Relaxed structures: I4/mcm W2B(001) on P63/mmc Dy(10-10)

2 cells of W2B(001) on 3 of Dy(10-10), with [010] along [0001]; the film is strained by +0.4% and −2.0% in the plane and +0.8% along its normal. The learned potential PET-MAD placed the film on the substrate, for up to three pairs of terminations. DFT then relaxed up to 6 Å on each side of the interface, with the rest of the substrate held and the rest of the film rigid, and the same atoms of each slab alone.

The interface (20 B, 24 Dy and 40 W atoms), relaxed in r2SCAN+rVV10:
84
Lattice="0 5.5633 0 -10.8597 0 0 0 0 36" pbc="T T F"
Dy -9.064 4.171 6.578
Dy -5.444 4.171 6.578
Dy -1.824 4.171 6.578
Dy -7.255 1.386 7.686
Dy -3.635 1.386 7.686
Dy -0.016 1.386 7.686
Dy -7.247 4.171 9.664
Dy -3.627 4.171 9.664
Dy -0.007 4.171 9.664
Dy -9.053 1.388 10.746
Dy -5.434 1.388 10.746
Dy -1.814 1.388 10.746
Dy -9.077 4.162 12.888
Dy -5.43 4.17 12.903
Dy -1.783 4.175 12.889
Dy -7.317 1.392 13.718
Dy -3.542 1.384 13.716
Dy 0.001 1.385 13.814
Dy -7.24 4.077 16.053
Dy -3.614 4.249 16.053
Dy -10.855 4.161 16.198
Dy -5.42 1.381 16.408
Dy -8.779 1.397 16.802
Dy -2.066 1.363 16.799
W -3.829 3.183 18.908
W -7.003 5.135 18.907
W -10.104 0.313 19
W -4.448 0.343 18.977
W -6.385 2.413 18.978
W -0.73 2.447 18.995
W -9.059 3.425 18.962
W -1.777 4.889 18.96
B -8.217 1.394 19.837
B -2.617 1.36 19.841
B -5.416 4.16 20.267
B -10.846 4.158 20.393
W -6.394 0.463 21.289
W -0.954 0.473 21.332
W -9.876 2.28 21.332
W -4.438 2.293 21.291
W -7.246 3.166 21.32
W -1.836 3.163 21.336
W -8.995 5.154 21.335
W -3.586 5.151 21.32
B -10.845 4.158 22.396
B -5.416 4.159 22.401
B -8.118 1.379 22.63
B -2.713 1.375 22.633
W -9.938 0.416 23.715
W -4.516 0.407 23.717
W -6.315 2.346 23.717
W -0.893 2.337 23.716
W -9.067 3.224 23.72
W -3.642 3.226 23.716
W -7.189 5.092 23.715
W -1.765 5.093 23.72
B -8.131 1.377 24.89
B -2.701 1.377 24.89
B -10.845 4.159 24.891
B -5.415 4.159 24.891
W -6.344 0.418 26.121
W -0.914 0.418 26.121
W -9.917 2.335 26.122
W -4.487 2.335 26.122
W -7.203 3.201 26.12
W -1.773 3.201 26.12
W -9.059 5.12 26.122
W -3.629 5.12 26.122
B -8.13 1.377 27.294
B -2.7 1.377 27.294
B -10.844 4.156 27.294
B -5.414 4.156 27.294
W -9.913 0.415 28.5
W -4.483 0.415 28.5
W -6.343 2.338 28.497
W -0.913 2.338 28.497
W -9.059 3.199 28.499
W -3.63 3.199 28.499
W -7.199 5.119 28.497
W -1.77 5.119 28.497
B -8.128 1.377 29.237
B -2.699 1.377 29.237
B -10.844 4.156 29.239
B -5.414 4.156 29.239

The strained slab of I4/mcm W2B(001) alone (20 B and 40 W atoms), relaxed in r2SCAN+rVV10:
60
Lattice="0 5.5633 0 -10.8597 0 0 0 0 24" pbc="T T F"
W -9.955 0.349 6.875
W -4.525 0.349 6.875
W -6.257 2.393 6.876
W -0.828 2.393 6.876
W -9.125 3.284 6.875
W -3.695 3.284 6.875
W -7.087 5.022 6.875
W -1.657 5.022 6.875
B -8.106 1.371 7.758
B -2.676 1.371 7.758
B -10.821 4.153 8.135
B -5.391 4.153 8.135
W -6.351 0.442 9.193
W -0.921 0.442 9.193
W -9.861 2.3 9.194
W -4.431 2.3 9.194
W -7.208 3.16 9.196
W -1.778 3.16 9.196
W -9.004 5.146 9.196
W -3.574 5.146 9.196
B -10.821 4.153 10.33
B -5.391 4.153 10.33
B -8.106 1.371 10.478
B -2.676 1.371 10.478
W -9.913 0.413 11.604
W -4.483 0.413 11.604
W -6.299 2.329 11.604
W -0.869 2.329 11.604
W -9.036 3.215 11.598
W -3.606 3.215 11.598
W -7.176 5.09 11.598
W -1.747 5.09 11.598
B -8.106 1.371 12.772
B -2.676 1.371 12.772
B -10.82 4.153 12.773
B -5.39 4.153 12.773
W -6.32 0.412 14.003
W -0.89 0.412 14.003
W -9.893 2.329 14.004
W -4.463 2.329 14.004
W -7.178 3.196 14.002
W -1.749 3.196 14.002
W -9.035 5.114 14.004
W -3.605 5.114 14.004
B -8.105 1.371 15.176
B -2.676 1.371 15.176
B -10.819 4.151 15.176
B -5.39 4.151 15.176
W -9.889 0.409 16.382
W -4.459 0.409 16.382
W -6.318 2.332 16.378
W -0.889 2.332 16.378
W -9.035 3.193 16.381
W -3.605 3.193 16.381
W -7.175 5.113 16.379
W -1.745 5.113 16.379
B -8.104 1.371 17.118
B -2.674 1.371 17.118
B -10.82 4.15 17.121
B -5.39 4.15 17.121

The interface (20 B, 24 Dy and 40 W atoms), relaxed in r2SCAN+rVV10:
84
Lattice="0 5.5633 0 -10.8597 0 0 0 0 36" pbc="T T F"
Dy -9.064 4.171 6.513
Dy -5.444 4.171 6.513
Dy -1.824 4.171 6.513
Dy -7.255 1.386 7.622
Dy -3.635 1.386 7.622
Dy -0.016 1.386 7.622
Dy -7.247 4.171 9.599
Dy -3.627 4.171 9.599
Dy -0.007 4.171 9.599
Dy -9.053 1.388 10.682
Dy -5.434 1.388 10.682
Dy -1.814 1.388 10.682
Dy -9.047 4.163 12.87
Dy -5.424 4.174 12.855
Dy -1.803 4.167 12.919
Dy -10.847 1.393 13.726
Dy -7.232 1.388 13.722
Dy -3.633 1.378 13.7
Dy -7.214 4.178 16.001
Dy -10.768 4.134 16.213
Dy -3.659 4.218 16.184
Dy -5.29 1.326 16.63
Dy -1.814 1.409 16.576
Dy -9.109 1.451 16.615
B -1.797 4.093 18.158
B -7.233 4.098 18.433
W -2.84 0.338 19.08
W -8.202 0.355 19.116
W -6.287 2.28 19.139
W -0.741 2.311 19.099
W -3.576 3.044 19.078
W -9.051 3.17 19.117
W -5.408 5.042 19.084
W -0.019 5.167 19.093
B -1.799 4.103 20.114
B -7.223 4.112 20.273
B -9.917 1.337 20.379
B -4.533 1.304 20.356
W -0.891 0.348 21.46
W -6.308 0.362 21.488
W -8.134 2.278 21.493
W -2.704 2.291 21.455
W -5.435 3.161 21.48
W -0.041 3.175 21.464
W -9.011 5.043 21.482
W -3.553 5.033 21.454
B -9.952 1.326 22.632
B -4.499 1.315 22.635
B -7.224 4.103 22.722
B -1.798 4.103 22.745
W -8.145 0.372 23.873
W -2.715 0.372 23.873
W -6.307 2.271 23.873
W -0.877 2.271 23.873
W -9.028 3.159 23.871
W -3.598 3.159 23.871
W -10.854 5.046 23.875
W -5.424 5.046 23.875
B -7.226 4.101 25.002
B -1.796 4.101 25.002
B -9.939 1.32 25.07
B -4.509 1.32 25.07
W -6.306 0.351 26.273
W -0.876 0.351 26.273
W -8.145 2.292 26.277
W -2.715 2.292 26.277
W -5.451 3.149 26.273
W -0.021 3.149 26.273
W -9 5.055 26.275
W -3.57 5.055 26.275
B -9.938 1.317 27.408
B -4.508 1.317 27.408
B -7.228 4.103 27.512
B -1.798 4.103 27.512
W -8.207 0.346 28.64
W -2.778 0.346 28.64
W -6.243 2.298 28.634
W -0.813 2.298 28.634
W -9.002 3.109 28.629
W -3.572 3.109 28.629
W -5.448 5.094 28.625
W -0.019 5.094 28.625
B -7.228 4.103 29.397
B -1.798 4.103 29.397

The strained slab of I4/mcm W2B(001) alone (20 B and 40 W atoms), relaxed in r2SCAN+rVV10:
60
Lattice="0 5.5633 0 -10.8597 0 0 0 0 25.6" pbc="T T F"
B -7.221 4.105 7.281
B -1.792 4.105 7.281
W -8.215 0.378 8.032
W -2.785 0.378 8.032
W -6.227 2.269 8.032
W -0.798 2.269 8.032
W -9.019 3.117 8.048
W -3.589 3.117 8.048
W -10.854 5.093 8.048
W -5.424 5.093 8.048
B -7.221 4.105 9.157
B -1.792 4.105 9.157
B -9.936 1.323 9.281
B -4.506 1.323 9.281
W -6.307 0.349 10.396
W -0.877 0.349 10.396
W -8.135 2.297 10.395
W -2.705 2.297 10.395
W -5.446 3.159 10.393
W -0.016 3.159 10.393
W -8.996 5.052 10.393
W -3.567 5.052 10.393
B -9.937 1.323 11.574
B -4.507 1.323 11.574
B -7.221 4.105 11.657
B -1.791 4.105 11.657
W -8.141 0.374 12.8
W -2.711 0.374 12.8
W -6.302 2.273 12.799
W -0.873 2.273 12.799
W -9.024 3.162 12.797
W -3.594 3.162 12.797
W -10.85 5.048 12.802
W -5.42 5.048 12.802
B -7.221 4.103 13.929
B -1.791 4.103 13.929
B -9.935 1.322 13.997
B -4.505 1.322 13.997
W -6.301 0.354 15.2
W -0.871 0.354 15.2
W -8.141 2.294 15.204
W -2.711 2.294 15.204
W -5.446 3.151 15.2
W -0.016 3.151 15.2
W -8.996 5.057 15.202
W -3.566 5.057 15.202
B -9.934 1.32 16.335
B -4.504 1.32 16.335
B -7.223 4.105 16.438
B -1.794 4.105 16.438
W -8.203 0.348 17.567
W -2.773 0.348 17.567
W -6.239 2.3 17.561
W -0.809 2.3 17.561
W -8.998 3.111 17.556
W -3.568 3.111 17.556
W -5.444 5.096 17.551
W -0.014 5.096 17.551
B -7.224 4.105 18.324
B -1.794 4.105 18.324

The interface (20 B, 24 Dy and 40 W atoms), relaxed in r2SCAN+rVV10:
84
Lattice="0 5.5633 0 -10.8597 0 0 0 0 35.84" pbc="T T F"
Dy -9.064 4.171 6.793
Dy -5.444 4.171 6.793
Dy -1.824 4.171 6.793
Dy -7.255 1.386 7.902
Dy -3.635 1.386 7.902
Dy -0.016 1.386 7.902
Dy -7.247 4.171 9.879
Dy -3.627 4.171 9.879
Dy -0.007 4.171 9.879
Dy -9.053 1.388 10.962
Dy -5.434 1.388 10.962
Dy -1.814 1.388 10.962
Dy -8.995 4.176 13.151
Dy -5.374 4.158 13.155
Dy -1.772 4.143 13.257
Dy -10.853 1.348 13.891
Dy -7.245 1.398 13.852
Dy -3.61 1.371 13.985
Dy -10.544 4.197 16.371
Dy -7.049 4.667 16.532
Dy -3.637 4.424 16.601
Dy -9.013 1.396 16.689
Dy -5.72 1.949 16.721
Dy -1.577 1.544 16.778
B -5.258 0.104 18.407
B -7.905 2.948 18.434
B -10.691 0.245 18.45
B -2.563 2.97 18.653
W -8.902 4.777 19.292
W -7.058 1.083 19.373
W -4.296 1.926 19.4
W -9.789 2.069 19.44
W -6.13 3.867 19.42
W -0.797 3.983 19.352
W -3.488 4.787 19.536
W -1.604 1.142 19.565
B -7.958 2.962 20.506
B -10.638 0.172 20.551
B -5.283 0.178 20.637
B -2.534 2.968 20.618
W -8.876 1.135 21.782
W -3.471 1.129 21.83
W -6.185 2.015 21.779
W -0.725 2.014 21.829
W -9.747 3.923 21.758
W -4.337 3.899 21.824
W -7.072 4.775 21.776
W -1.584 4.789 21.811
B -10.666 0.174 23.004
B -5.272 0.176 22.979
B -7.973 2.959 23.02
B -2.533 2.965 23.043
W -7.048 1.129 24.202
W -1.618 1.129 24.202
W -9.769 2.018 24.2
W -4.339 2.018 24.2
W -6.165 3.905 24.204
W -0.736 3.905 24.204
W -8.886 4.794 24.202
W -3.456 4.794 24.202
B -7.967 2.96 25.305
B -2.537 2.96 25.305
B -10.681 0.179 25.451
B -5.251 0.179 25.451
W -8.867 1.174 26.6
W -3.437 1.174 26.6
W -6.212 2.028 26.604
W -0.782 2.028 26.604
W -9.722 3.892 26.607
W -4.292 3.892 26.607
W -7.066 4.75 26.597
W -1.636 4.75 26.597
B -10.682 0.178 27.661
B -5.252 0.178 27.661
B -7.97 2.961 28.045
B -2.54 2.961 28.045
W -6.94 1.05 28.927
W -1.51 1.05 28.927
W -9.804 1.91 28.927
W -4.375 1.91 28.927
W -6.124 4.004 28.922
W -0.695 4.004 28.922
W -9.001 4.873 28.935
W -3.571 4.873 28.935

The strained slab of I4/mcm W2B(001) alone (20 B and 40 W atoms), relaxed in r2SCAN+rVV10:
60
Lattice="0 5.5633 0 -10.8597 0 0 0 0 24" pbc="T T F"
B -10.647 0.199 6.853
B -5.217 0.199 6.853
B -7.931 2.981 6.851
B -2.501 2.981 6.851
W -6.997 1.162 7.616
W -1.567 1.162 7.616
W -9.714 2.018 7.615
W -4.284 2.018 7.615
W -6.15 3.944 7.616
W -0.72 3.944 7.616
W -8.866 4.801 7.615
W -3.436 4.801 7.615
B -10.646 0.199 8.824
B -5.217 0.199 8.824
B -7.932 2.981 8.803
B -2.502 2.981 8.803
W -8.865 1.166 9.991
W -3.435 1.166 9.991
W -6.153 2.015 9.986
W -0.723 2.015 9.986
W -9.71 3.947 9.986
W -4.28 3.947 9.986
W -6.998 4.796 9.991
W -1.569 4.796 9.991
B -10.647 0.199 11.199
B -5.217 0.199 11.199
B -7.932 2.982 11.24
B -2.502 2.982 11.239
W -7.013 1.149 12.39
W -1.583 1.149 12.39
W -9.734 2.038 12.388
W -4.304 2.038 12.388
W -6.131 3.924 12.393
W -0.701 3.924 12.393
W -8.851 4.813 12.391
W -3.422 4.813 12.391
B -7.932 2.979 13.493
B -2.502 2.979 13.493
B -10.646 0.198 13.64
B -5.216 0.198 13.64
W -8.832 1.194 14.789
W -3.402 1.194 14.789
W -6.177 2.047 14.792
W -0.748 2.047 14.792
W -9.687 3.912 14.795
W -4.257 3.912 14.795
W -7.032 4.77 14.786
W -1.602 4.77 14.786
B -10.647 0.197 15.85
B -5.218 0.197 15.85
B -7.935 2.98 16.233
B -2.505 2.98 16.233
W -6.905 1.069 17.115
W -1.476 1.069 17.115
W -9.77 1.929 17.116
W -4.34 1.929 17.116
W -6.09 4.024 17.11
W -0.66 4.024 17.11
W -8.966 4.892 17.123
W -3.536 4.892 17.123
